Relaxed point defects in CaBi4O9 (Cmc21)

Each is one defect in a periodic cell, named by the atoms that it adds and removes. Nearby atoms may have rearranged, and its site needn't be the most stable one. Unless it was free, the lattice is the bulk crystal's, which may come from another functional.

O in place of one Bi atom (Bi31Ca8O73, charge -3), loosely relaxed in r2SCAN:
112
Lattice="0 0 -11.2837 0 -11.1941 -5.6418 -12.8814 2.7985 -5.6418" pbc="T T T"
O -11.398 -8.28 -21.226
O -10.139 -6.393 -20.032
O -6.531 -8.447 -18.581
O -11.441 -3.057 -18.279
Bi -5.213 -9.973 -17.379
O -10.473 -6.07 -17.403
Ca -12.585 -7.1 -17.25
Bi -7.683 -7.149 -17.226
O -4.155 -6.509 -16.756
Bi -10.715 -4.239 -16.659
O -8.751 -3.621 -16.607
O -6.514 -5.571 -15.782
O -6.463 -8.296 -15.746
O -6.405 -2.711 -15.718
O -11.437 -8.195 -15.49
O -11.478 -2.598 -15.483
O -2.58 -7.898 -14.824
O -10.524 0.417 -14.818
O -10.636 -5.037 -14.635
Bi -7.663 1.513 -14.578
Bi -5.197 -6.82 -14.517
Bi -7.689 -3.988 -14.512
Bi -5.163 -1.234 -14.502
Ca -0.005 -6.971 -14.154
Ca -12.718 1.624 -14.202
Bi -2.183 -9.763 -13.888
O -8.742 -7.468 -13.944
Bi -10.749 -7.01 -13.918
O -4.146 -4.675 -13.924
Bi -2.155 -4.195 -13.9
Bi -10.766 -1.405 -13.886
O -8.777 -1.934 -13.842
O -0.246 -9.173 -13.724
O -6.391 -8.465 -12.954
O -6.487 -0.044 -12.966
O -6.431 -5.672 -12.899
O -6.408 -2.842 -12.917
O -11.418 -8.689 -12.763
O -1.481 -5.865 -12.676
O -11.492 -3.033 -12.682
O -11.286 2.448 -12.651
O -2.644 -8.875 -11.971
O -10.574 -6.189 -11.959
O -2.376 -3.327 -11.969
O -10.575 -0.604 -11.909
Bi -5.151 -9.978 -11.746
Bi -7.693 -7.212 -11.71
Bi -5.178 -4.375 -11.688
Bi -7.702 -1.609 -11.687
Ca -0.029 -4.299 -11.359
Ca -12.826 -7.101 -11.28
Bi -2.154 -7.059 -11.061
Bi -10.709 -4.235 -11.14
O -8.699 -3.72 -11.109
Bi -2.13 -1.424 -11.064
O -4.121 -0.891 -11.102
Bi -10.725 1.344 -11.095
O -4.113 -6.462 -10.987
O -8.722 1.822 -10.99
O -0.071 -7.625 -10.869
O -0.086 -2.047 -10.849
O -6.44 -8.296 -10.085
O -6.405 -5.506 -10.076
O -6.411 -2.727 -10.112
O -6.428 0.095 -10.102
O -1.49 0.22 -9.855
O -1.46 -5.372 -9.836
O -11.42 -2.636 -9.798
O -2.473 -2.325 -9.151
O -2.328 -7.897 -9.097
O -10.582 0.463 -9.144
O -8.799 -6.601 -8.969
O -10.492 -5.069 -9.018
Bi -7.664 -4.068 -8.883
Bi -5.177 -1.239 -8.9
Bi -7.709 1.556 -8.882
Bi -5.181 -6.826 -8.849
Ca -12.877 1.445 -8.552
Ca -0.043 -6.96 -8.543
O -4.11 -10.284 -8.258
Bi -2.105 -9.813 -8.26
O -4.122 -4.703 -8.193
Bi -2.133 -4.173 -8.242
O -8.764 -1.884 -8.208
Bi -10.758 -1.422 -8.226
O -4.144 0.864 -8.228
O -0.012 -9.23 -7.971
O -0.019 -3.573 -8.014
O -6.472 -5.675 -7.264
O -6.423 -2.892 -7.269
O -6.425 -0.114 -7.279
O -1.452 -5.825 -7.019
O -1.423 -0.252 -7.045
O -2.365 -8.934 -6.333
O -2.335 -3.306 -6.296
O -10.64 -0.505 -6.294
Bi -5.179 -4.389 -6.065
Bi -7.688 -1.588 -6.074
Ca -0.005 -4.31 -5.696
Bi -10.719 1.418 -5.452
O -8.687 1.789 -5.538
Bi -2.17 -7.043 -5.436
Bi -2.092 -1.393 -5.437
O -4.091 -0.894 -5.396
O -0.066 -7.571 -5.191
O -0.026 -2.047 -5.15
O -6.452 0.085 -4.409
O -1.381 0.274 -4.254
O -1.457 -5.387 -4.193
O -2.332 -2.285 -3.487
O -0.03 -3.655 -2.38
O -1.428 -0.265 -1.399

O in place of one Bi atom (Bi31Ca8O73, charge +2, atomic moments summing to 2.6 μB), loosely relaxed in r2SCAN:
112
Lattice="0 0 -11.2837 0 -11.1941 -5.6418 -12.8814 2.7985 -5.6418" pbc="T T T"
O -11.475 -8.157 -21.136
Ca -12.826 -4.117 -19.849
Bi -10.745 -6.964 -19.559
O -8.794 -7.571 -19.476
O -6.454 -8.507 -18.585
O -11.452 -8.595 -18.313
O -11.417 -3.007 -18.325
O -10.584 -6.066 -17.612
Bi -7.753 -7.223 -17.331
O -4.088 -6.433 -16.705
Bi -10.737 -4.173 -16.725
O -8.769 -3.555 -16.621
O -6.461 -8.368 -15.756
O -6.445 -5.518 -15.74
O -6.441 -2.731 -15.678
O -11.436 -8.152 -15.509
O -11.477 -2.558 -15.493
O -2.336 -7.886 -14.795
O -10.578 -5.08 -14.791
O -10.613 0.527 -14.776
Bi -5.226 -6.901 -14.526
Bi -5.21 -1.194 -14.525
Bi -7.778 1.587 -14.535
Bi -7.705 -4.047 -14.44
Bi -2.132 -9.771 -13.9
O -8.783 -7.487 -13.871
Bi -10.778 -6.98 -13.904
O -4.081 -4.695 -13.931
Bi -2.081 -4.183 -13.932
O -8.755 -1.81 -13.89
Bi -10.785 -1.38 -13.912
O -0.008 -9.211 -13.686
O -6.522 -0.099 -12.954
O -6.469 -8.493 -12.938
O -6.404 -5.696 -12.947
O -6.405 -2.879 -12.936
O -11.48 -8.627 -12.685
O -1.435 -5.825 -12.689
O -11.479 -3.003 -12.683
O -2.336 -8.893 -11.967
O -10.643 -6.14 -11.957
O -2.337 -3.308 -11.992
O -10.55 -0.501 -11.977
Bi -5.004 -4.411 -11.901
Bi -7.781 -7.202 -11.796
Bi -7.829 -1.657 -11.845
Bi -5.207 -9.936 -11.658
O -8.742 -3.8 -11.66
Bi -5.257 1.142 -11.697
Ca -0.004 -9.83 -11.365
Ca -0.02 -4.258 -11.371
Ca -12.836 -1.467 -11.349
O -8.795 -9.25 -11.085
Bi -2.173 -6.98 -11.089
O -4.168 -6.505 -11.117
Bi -10.654 -4.199 -11.127
Bi -2.159 -1.413 -11.083
Bi -10.755 1.397 -11.093
O -8.751 1.831 -11.076
O -4.157 -0.959 -11.047
O -0.02 -7.524 -10.87
O -12.864 -4.728 -10.879
O -0.055 -1.959 -10.848
O -6.5 -8.247 -10.06
O -6.461 -0.016 -10.065
O -6.467 -5.324 -10.026
O -6.432 -3.076 -10.015
O -1.495 -5.334 -9.853
O -11.284 -2.535 -9.864
O -1.478 0.241 -9.857
O -6.811 -4.18 -9.314
O -10.596 -5.086 -9.182
O -2.346 -7.879 -9.149
O -2.38 -2.292 -9.122
O -10.583 0.517 -9.139
Bi -7.716 1.484 -8.898
Bi -5.11 -1.13 -8.79
Bi -5.237 -7.01 -8.707
Ca -0.021 -6.923 -8.552
Ca -0.017 -1.313 -8.537
O -4.175 -10.227 -8.267
Bi -2.169 -9.784 -8.27
Bi -2.154 -4.179 -8.226
Bi -10.672 -1.368 -8.215
O -4.132 0.866 -8.212
O -0.03 -9.223 -8.062
O -4.124 -4.777 -8.1
O -12.854 -0.836 -8.057
O -0.032 -3.599 -8.023
O -8.641 -1.661 -8.044
O -6.429 -0.071 -7.253
O -6.424 -5.851 -7.229
O -6.087 -2.781 -7.12
O -1.427 -5.808 -7.034
O -1.45 -0.217 -7.036
O -2.322 -8.882 -6.329
O -2.357 -3.303 -6.279
O -10.644 -0.493 -6.259
Bi -5.225 -4.522 -6.123
Bi -7.54 -1.665 -6.069
Ca -0.025 -9.836 -5.73
Bi -2.095 -6.994 -5.447
Bi -2.152 -1.388 -5.438
O -4.12 -0.83 -5.393
Bi -10.781 1.417 -5.439
O -0.002 -1.958 -5.234
O -6.524 0.035 -4.53
O -1.384 -5.371 -4.217
O -1.439 0.242 -4.216
O -2.294 -2.281 -3.497
Ca -0.01 -1.33 -2.912
O -1.482 -0.226 -1.399

O in place of one Bi atom (Bi31Ca8O73, charge +4, atomic moments summing to 0.9 μB), loosely relaxed in r2SCAN:
112
Lattice="0 0 -11.2837 0 -11.1941 -5.6418 -12.8814 2.7985 -5.6418" pbc="T T T"
O -11.492 -8.14 -21.122
Ca -12.828 -4.105 -19.831
O -8.81 -7.606 -19.466
Bi -10.759 -6.947 -19.549
O -6.456 -8.524 -18.595
O -11.454 -8.57 -18.294
O -11.431 -2.985 -18.31
O -10.521 -6.03 -17.606
Bi -7.756 -7.226 -17.351
O -4.083 -6.482 -16.731
Bi -10.723 -4.136 -16.721
O -8.756 -3.376 -16.591
O -6.468 -8.37 -15.775
O -6.441 -5.527 -15.774
O -6.414 -2.763 -15.711
O -11.427 -8.153 -15.495
O -11.481 -2.549 -15.479
O -2.354 -7.891 -14.795
O -10.512 -5.062 -14.807
O -10.589 0.55 -14.765
Bi -5.222 -6.933 -14.555
Bi -7.877 1.612 -14.557
Bi -5.228 -1.212 -14.549
Bi -7.674 -4.074 -14.432
Bi -2.135 -9.767 -13.889
O -8.78 -7.504 -13.871
Bi -10.773 -6.964 -13.905
O -4.071 -4.704 -13.92
Bi -2.072 -4.173 -13.928
O -8.747 -1.82 -13.884
Bi -10.774 -1.367 -13.907
O -0.009 -9.193 -13.657
O -6.457 -8.519 -12.96
O -6.407 -5.697 -12.976
O -6.376 -2.879 -12.95
O -6.534 -0.103 -12.98
O -11.483 -8.608 -12.679
O -1.434 -5.814 -12.684
O -11.457 -2.995 -12.668
O -2.386 -8.888 -11.966
O -10.596 -6.118 -11.96
O -2.378 -3.305 -11.984
O -10.503 -0.496 -11.97
Bi -4.972 -4.452 -11.925
Bi -7.816 -1.649 -11.884
Bi -7.777 -7.231 -11.832
Bi -5.222 -9.973 -11.716
Bi -5.255 1.137 -11.718
O -8.72 -3.744 -11.599
Ca -0.037 -4.251 -11.352
Ca -0.002 -9.82 -11.34
Ca -12.819 -1.469 -11.332
O -8.823 -9.203 -11.056
Bi -2.165 -6.974 -11.089
O -4.163 -6.472 -11.144
Bi -10.649 -4.187 -11.108
Bi -2.16 -1.409 -11.075
Bi -10.762 1.402 -11.089
O -8.755 1.846 -11.076
O -4.16 -0.942 -11.037
O -0.014 -7.516 -10.866
O -12.844 -4.725 -10.855
O -12.873 0.838 -10.861
O -0.069 -1.954 -10.828
O -6.511 -8.283 -10.061
O -6.606 -5.242 -10.087
O -6.494 -0.046 -10.103
O -6.509 -3.044 -10.013
O -1.492 -5.335 -9.843
O -11.242 -2.513 -9.834
O -1.489 0.25 -9.846
O -6.815 -4.14 -9.36
O -2.366 -7.883 -9.154
O -10.57 -5.075 -9.169
O -2.412 -2.288 -9.115
O -10.517 0.515 -9.125
Bi -7.754 1.493 -8.953
Bi -5.086 -1.132 -8.853
Bi -5.227 -7.156 -8.668
Ca -0.014 -6.912 -8.547
Ca -0.021 -1.299 -8.516
O -4.195 -10.222 -8.276
Bi -2.174 -9.786 -8.271
Bi -2.139 -4.176 -8.22
Bi -10.666 -1.348 -8.169
O -4.149 0.838 -8.196
O -0.015 -9.21 -8.067
O -4.1 -4.819 -8.119
O -0.016 -3.586 -8.01
O -12.857 -0.813 -8.04
O -8.623 -1.671 -7.867
O -6.407 -5.882 -7.286
O -6.441 -0.15 -7.271
O -6.057 -2.848 -7.145
O -1.408 -5.801 -7.021
O -1.458 -0.209 -7.019
O -2.317 -8.881 -6.338
O -2.365 -3.301 -6.274
Bi -5.169 -4.594 -6.168
O -10.656 -0.472 -6.225
Bi -7.425 -1.726 -6.069
Ca -0.026 -9.829 -5.73
Bi -2.075 -6.998 -5.444
Bi -2.163 -1.387 -5.43
O -4.14 -0.834 -5.382
Bi -10.809 1.441 -5.43
O -6.698 -0.128 -4.643
O -1.382 -5.37 -4.209
O -1.445 0.242 -4.21
O -2.321 -2.272 -3.49
Ca -0.012 -1.315 -2.904
O -1.489 -0.221 -1.392

O in place of one Bi atom (Bi31Ca8O73, charge -2, atomic moments summing to 0.9 μB), loosely relaxed in r2SCAN:
112
Lattice="0 0 -11.2837 0 -11.1941 -5.6418 -12.8814 2.7985 -5.6418" pbc="T T T"
O -11.387 -8.288 -21.227
O -10.17 -6.405 -20.054
O -6.529 -8.449 -18.567
O -11.265 -8.74 -18.298
O -11.443 -3.043 -18.287
Bi -5.211 -9.979 -17.381
O -10.484 -6.05 -17.44
Bi -7.671 -7.168 -17.189
Ca -12.592 -7.109 -17.245
O -4.154 -6.513 -16.766
Bi -10.712 -4.233 -16.667
O -8.749 -3.603 -16.605
O -6.51 -5.587 -15.773
O -6.456 -8.307 -15.728
O -6.406 -2.711 -15.712
O -11.419 -8.187 -15.488
O -11.481 -2.599 -15.487
O -2.479 -7.884 -14.837
O -10.523 0.411 -14.82
O -10.626 -5.028 -14.636
Bi -7.645 1.499 -14.583
Bi -5.187 -6.814 -14.501
Bi -7.701 -3.983 -14.511
Bi -5.157 -1.244 -14.503
Ca -12.718 1.623 -14.206
Ca -0.015 -7.004 -14.133
Bi -2.17 -9.775 -13.897
O -8.752 -7.462 -13.922
Bi -10.756 -6.99 -13.914
O -4.153 -4.675 -13.924
Bi -2.159 -4.207 -13.906
Bi -10.77 -1.406 -13.888
O -8.783 -1.936 -13.846
O -0.223 -9.222 -13.741
O -12.879 -6.42 -13.604
O -6.387 -8.465 -12.955
O -6.487 -0.051 -12.954
O -6.425 -5.681 -12.898
O -6.428 -2.853 -12.905
O -11.409 -8.651 -12.749
O -1.483 -5.861 -12.677
O -11.509 -3.042 -12.683
O -2.633 -8.868 -11.989
O -2.363 -3.338 -11.977
O -10.559 -6.139 -11.914
O -10.576 -0.611 -11.91
Bi -5.142 -9.973 -11.747
Bi -7.694 -7.218 -11.73
Bi -5.194 -4.378 -11.67
Bi -7.704 -1.586 -11.694
Ca -0.033 -4.291 -11.366
Ca -12.828 -7.109 -11.27
Bi -2.159 -7.059 -11.064
Bi -10.759 -4.217 -11.141
O -8.781 -3.722 -11.089
Bi -2.131 -1.435 -11.074
O -4.128 -0.906 -11.106
Bi -10.72 1.349 -11.097
O -4.122 -6.461 -10.985
O -8.709 1.799 -10.968
O -0.08 -7.621 -10.887
O -0.083 -2.037 -10.869
O -12.867 -4.787 -10.825
O -6.455 -8.289 -10.082
O -6.429 -5.493 -10.064
O -6.452 -2.724 -10.105
O -6.432 0.088 -10.104
O -1.5 0.205 -9.866
O -1.462 -5.373 -9.835
O -11.437 -2.662 -9.815
O -2.455 -2.325 -9.15
O -2.325 -7.896 -9.095
O -10.595 0.456 -9.147
O -8.879 -6.605 -9.004
O -10.541 -5.06 -9.023
Bi -5.179 -1.236 -8.903
Bi -7.707 1.53 -8.874
Bi -5.2 -6.824 -8.849
Bi -7.668 -4.041 -8.85
Ca -0.047 -6.962 -8.561
Ca -12.867 1.449 -8.547
Bi -2.098 -9.811 -8.26
O -4.104 -10.279 -8.238
O -4.125 -4.706 -8.187
Bi -2.135 -4.172 -8.246
O -8.761 -1.855 -8.21
Bi -10.761 -1.425 -8.234
O -4.142 0.874 -8.241
O -0.014 -3.581 -8.019
O -6.492 -5.675 -7.262
O -6.432 -2.888 -7.265
O -6.411 -0.109 -7.28
O -1.438 -5.834 -7.019
O -1.429 -0.261 -7.044
O -2.299 -8.917 -6.316
O -2.323 -3.316 -6.296
O -10.643 -0.5 -6.309
Bi -5.182 -4.401 -6.066
Bi -7.678 -1.575 -6.056
Ca -0.008 -4.282 -5.699
Bi -10.713 1.415 -5.455
O -8.677 1.779 -5.528
Bi -2.165 -7.021 -5.443
Bi -2.09 -1.397 -5.434
O -4.09 -0.899 -5.384
O -0.025 -2.028 -5.155
O -6.438 0.082 -4.405
O -1.38 0.276 -4.251
O -1.445 -5.391 -4.208
O -2.326 -2.294 -3.486
O -0.023 -3.666 -2.408
O -1.433 -0.258 -1.404

Bi in place of one Ca atom (Bi73Ca17O162, charge +1), relaxed in r2SCAN:
252
Lattice="12.8814 8.3955 0 12.8814 -8.3955 0 0 0 -16.9255" pbc="T T T"
Bi 10.702 -4.168 -16.732
Bi 15.059 -4.167 -16.732
O 8.718 -3.751 -16.731
O 17.044 -3.753 -16.732
O 4.132 -0.943 -16.726
O 21.63 -0.942 -16.727
Bi 10.738 1.392 -16.738
Bi 15.024 1.393 -16.737
O 8.753 1.863 -16.718
O 17.009 1.863 -16.717
Bi 10.72 6.958 -16.732
Bi 15.042 6.958 -16.732
O 12.881 -4.732 -16.548
O 12.881 0.846 -16.526
O 12.881 6.454 -16.537
O 6.431 -2.722 -15.726
O 19.329 -2.722 -15.728
O 6.446 0.077 -15.733
O 19.314 0.076 -15.732
O 6.445 2.873 -15.731
O 19.315 2.874 -15.732
O 11.439 -2.567 -15.515
O 14.321 -2.567 -15.514
O 1.469 0.224 -15.512
O 24.293 0.221 -15.51
O 11.437 3.03 -15.515
O 14.324 3.031 -15.514
O 10.621 -5.103 -14.814
O 15.141 -5.103 -14.815
O 10.603 0.507 -14.791
O 15.158 0.507 -14.791
O 10.609 6.101 -14.788
O 15.152 6.102 -14.787
Bi 7.666 -4.03 -14.495
Bi 18.094 -4.03 -14.496
Bi 5.202 -1.227 -14.501
Bi 20.558 -1.227 -14.502
Bi 7.693 1.571 -14.504
Bi 18.068 1.572 -14.504
Ca 12.88 -4.138 -14.198
Ca 12.881 1.457 -14.205
Ca 12.88 7.044 -14.192
Bi 10.726 -6.989 -13.891
Bi 15.036 -6.988 -13.891
O 8.753 -1.87 -13.9
O 17.008 -1.871 -13.901
Bi 10.735 -1.391 -13.908
Bi 15.027 -1.391 -13.908
O 4.135 0.943 -13.901
O 21.626 0.943 -13.9
O 8.753 3.731 -13.896
O 17.008 3.732 -13.897
Bi 10.739 4.193 -13.91
Bi 15.022 4.194 -13.91
O 12.881 -6.453 -13.729
O 12.881 -0.849 -13.707
O 12.881 4.747 -13.706
O 6.431 -2.876 -12.914
O 19.33 -2.876 -12.913
O 6.446 -0.08 -12.913
O 19.315 -0.08 -12.914
O 6.445 2.722 -12.912
O 19.317 2.722 -12.911
O 11.437 -3.036 -12.697
O 14.325 -3.036 -12.696
O 1.441 -0.233 -12.693
O 24.321 -0.233 -12.693
O 11.441 2.559 -12.691
O 14.321 2.559 -12.691
O 10.61 -6.1 -11.963
O 15.153 -6.099 -11.962
O 10.603 -0.512 -11.963
O 15.159 -0.512 -11.963
O 10.606 5.088 -11.97
O 15.156 5.089 -11.969
Bi 7.685 -1.576 -11.686
Bi 18.077 -1.575 -11.687
Bi 5.206 1.226 -11.683
Bi 20.556 1.225 -11.683
Bi 7.692 4.023 -11.683
Bi 18.07 4.024 -11.683
Ca 12.881 -7.055 -11.378
Ca 12.881 -1.459 -11.383
Ca 12.881 4.135 -11.382
Bi 10.738 -4.194 -11.088
Bi 15.023 -4.194 -11.087
O 8.752 -3.734 -11.081
O 17.01 -3.734 -11.079
O 4.126 -0.933 -11.078
O 21.635 -0.933 -11.079
Bi 10.739 1.392 -11.09
Bi 15.022 1.392 -11.089
O 8.754 1.863 -11.079
O 17.008 1.863 -11.077
Bi 10.738 6.989 -11.088
Bi 15.024 6.989 -11.088
O 12.881 -4.75 -10.885
O 12.881 0.841 -10.879
O 12.881 6.442 -10.883
O 6.436 -2.721 -10.094
O 19.324 -2.721 -10.096
O 6.446 0.077 -10.095
O 19.314 0.077 -10.094
O 6.44 2.875 -10.094
O 19.321 2.875 -10.095
O 11.442 -2.561 -9.871
O 14.319 -2.561 -9.87
O 1.44 0.233 -9.87
O 24.321 0.233 -9.87
O 11.44 3.032 -9.873
O 14.321 3.032 -9.872
O 10.604 -5.087 -9.146
O 15.157 -5.087 -9.145
O 10.601 0.512 -9.143
O 15.16 0.512 -9.143
O 10.602 6.106 -9.142
O 15.159 6.106 -9.142
Bi 7.681 -4.027 -8.871
Bi 18.08 -4.027 -8.871
Bi 5.198 -1.228 -8.872
Bi 20.562 -1.228 -8.872
Bi 7.687 1.571 -8.87
Bi 18.074 1.571 -8.87
Ca 12.88 -4.136 -8.564
Ca 12.881 1.461 -8.561
Ca 12.881 7.056 -8.56
Bi 10.737 -6.992 -8.272
Bi 15.024 -6.992 -8.271
O 8.756 -1.867 -8.257
O 17.005 -1.868 -8.257
Bi 10.74 -1.391 -8.272
Bi 15.021 -1.391 -8.272
O 4.126 0.932 -8.253
O 21.634 0.932 -8.253
O 8.753 3.732 -8.256
O 17.008 3.732 -8.257
Bi 10.739 4.2 -8.274
Bi 15.023 4.2 -8.274
O 12.88 -6.441 -8.061
O 12.88 -0.842 -8.057
O 12.88 4.753 -8.06
O 6.438 -2.879 -7.275
O 19.324 -2.879 -7.275
O 6.444 -0.081 -7.274
O 19.317 -0.081 -7.275
O 6.439 2.717 -7.275
O 19.323 2.717 -7.274
O 11.444 -3.032 -7.052
O 14.317 -3.031 -7.051
O 11.44 2.564 -7.052
O 14.322 2.564 -7.052
O 1.441 -0.235 -7.044
O 24.321 -0.234 -7.045
O 10.608 -6.107 -6.321
O 15.154 -6.107 -6.32
O 10.603 -0.515 -6.323
O 15.159 -0.515 -6.323
O 10.605 5.081 -6.323
O 15.157 5.081 -6.323
Bi 7.686 -1.574 -6.057
Bi 18.075 -1.574 -6.058
Bi 5.2 1.226 -6.052
Bi 20.561 1.224 -6.052
Bi 7.685 4.023 -6.055
Bi 18.077 4.023 -6.056
Ca 12.881 -7.058 -5.753
Ca 12.881 -1.46 -5.738
Ca 12.881 4.133 -5.745
Bi 10.738 -4.199 -5.46
Bi 15.023 -4.199 -5.459
Bi 10.739 1.391 -5.458
Bi 15.022 1.392 -5.457
Bi 10.737 6.983 -5.453
Bi 15.024 6.982 -5.453
O 8.754 -3.733 -5.434
O 17.006 -3.734 -5.432
O 4.121 -0.93 -5.422
O 21.639 -0.931 -5.425
O 8.754 1.865 -5.436
O 17.007 1.865 -5.435
O 12.88 -4.759 -5.225
O 12.88 0.842 -5.239
O 12.881 6.442 -5.229
O 6.439 -2.721 -4.451
O 19.32 -2.721 -4.453
O 6.447 0.074 -4.452
O 19.313 0.074 -4.451
O 6.438 2.878 -4.451
O 19.323 2.878 -4.453
O 11.438 -2.57 -4.225
O 14.323 -2.57 -4.224
O 1.431 0.235 -4.223
O 24.329 0.236 -4.223
O 11.442 3.029 -4.235
O 14.318 3.03 -4.235
O 10.609 -5.085 -3.503
O 15.151 -5.085 -3.502
O 10.601 0.515 -3.507
O 15.16 0.515 -3.507
O 10.612 6.115 -3.494
O 15.149 6.115 -3.493
Bi 7.682 -4.028 -3.229
Bi 18.078 -4.027 -3.228
Bi 5.207 -1.236 -3.231
Bi 20.553 -1.237 -3.232
Bi 7.684 1.573 -3.236
Bi 18.076 1.573 -3.236
Ca 12.88 -4.122 -2.918
Ca 12.881 1.457 -2.921
Ca 12.88 7.052 -2.915
Bi 2.185 1.406 -2.669
Bi 23.576 1.406 -2.668
O 8.752 -1.868 -2.607
O 17.009 -1.868 -2.608
Bi 10.733 -1.387 -2.635
Bi 15.029 -1.387 -2.635
O 4.155 0.944 -2.617
O 21.605 0.943 -2.617
O 8.754 3.734 -2.617
O 17.007 3.735 -2.619
Bi 10.74 4.197 -2.642
Bi 15.022 4.197 -2.642
O 12.879 -6.456 -2.379
O 12.88 -0.851 -2.419
O 12.881 4.752 -2.418
O 6.433 -2.877 -1.633
O 19.328 -2.877 -1.632
O 6.445 -0.078 -1.624
O 19.316 -0.078 -1.624
O 6.443 2.717 -1.625
O 19.318 2.718 -1.625
O 11.434 -3.032 -1.406
O 14.327 -3.032 -1.406
O 1.442 -0.2 -1.386
O 24.319 -0.202 -1.387
O 11.438 2.564 -1.412
O 14.324 2.564 -1.412
O 10.648 -6.084 -0.705
O 15.107 -6.084 -0.706
O 10.604 -0.513 -0.686
O 15.158 -0.512 -0.686
O 10.606 5.073 -0.688
O 15.156 5.073 -0.688
Bi 7.677 -1.575 -0.406
Bi 18.085 -1.574 -0.407
Bi 5.218 1.231 -0.391
Bi 20.544 1.23 -0.391
Bi 7.69 4.023 -0.407
Bi 18.072 4.024 -0.408
Bi 12.883 -7.021 -0.111
Ca 12.881 -1.451 -0.1
Ca 12.881 4.127 -0.101
